Relaxed crystal structures

Ge7Si9 (P1), relaxed in HSE06:
{"group": "P1", "cell": {"a": 6.783, "b": 10.361, "c": 10.362, "alpha": 98.23, "beta": 102.6, "gamma": 102.61}, "sites": [["Ge", "1a", 0, 0, 0], ["Ge", "1a", 0.001, 0.6252, 0.8745], ["Ge", "1a", 0.0018, 0.3762, 0.1311], ["Ge", "1a", 0.1277, 0.186, 0.1965], ["Ge", "1a", 0.1291, 0.4343, 0.9384], ["Ge", "1a", 0.1285, 0.8117, 0.0706], ["Ge", "1a", 0.1341, 0.5679, 0.3223], ["Ge", "1a", 0.5028, 0.1238, 0.8801], ["Ge", "1a", 0.5105, 0.2495, 0.2568], ["Ge", "1a", 0.5118, 0.5022, 0.0065], ["Ge", "1a", 0.5121, 0.8759, 0.1326], ["Ge", "1a", 0.6317, 0.1902, 0.6892], ["Ge", "1a", 0.6336, 0.8157, 0.5685], ["Ge", "1a", 0.6356, 0.4428, 0.447], ["Si", "1a", 0.0041, 0.7546, 0.2605], ["Si", "1a", 0.0057, 0.1256, 0.3861], ["Si", "1a", 0.0082, 0.2474, 0.7503], ["Si", "1a", 0.012, 0.5022, 0.5105], ["Si", "1a", 0.0115, 0.8764, 0.6293], ["Si", "1a", 0.1275, 0.062, 0.8123], ["Si", "1a", 0.1321, 0.9405, 0.4444], ["Si", "1a", 0.1324, 0.3142, 0.5681], ["Si", "1a", 0.1344, 0.6908, 0.6905], ["Si", "1a", 0.502, 0.3786, 0.6315], ["Si", "1a", 0.5025, 0.0013, 0.5022], ["Si", "1a", 0.5033, 0.7502, 0.7554], ["Si", "1a", 0.5098, 0.6286, 0.38], ["Si", "1a", 0.6256, 0.5643, 0.8144], ["Si", "1a", 0.6258, 0.9343, 0.9398], ["Si", "1a", 0.6288, 0.3117, 0.0675], ["Si", "1a", 0.636, 0.6886, 0.197], ["Si", "1a", 0.6364, 0.0629, 0.3219]]}

Y2Te3 (Fddd), relaxed in HSE06:
{"group": "Fddd", "origin": 2, "cell": {"a": 8.758, "b": 12.307, "c": 26.121}, "sites": [["Y", "16g", 0.125, 0.125, 0.0419], ["Y", "16g", 0.125, 0.125, 0.3762], ["Te", "16e", 0.3735, 0.125, 0.125], ["Te", "32h", 0.1213, 0.3743, 0.2072]]}
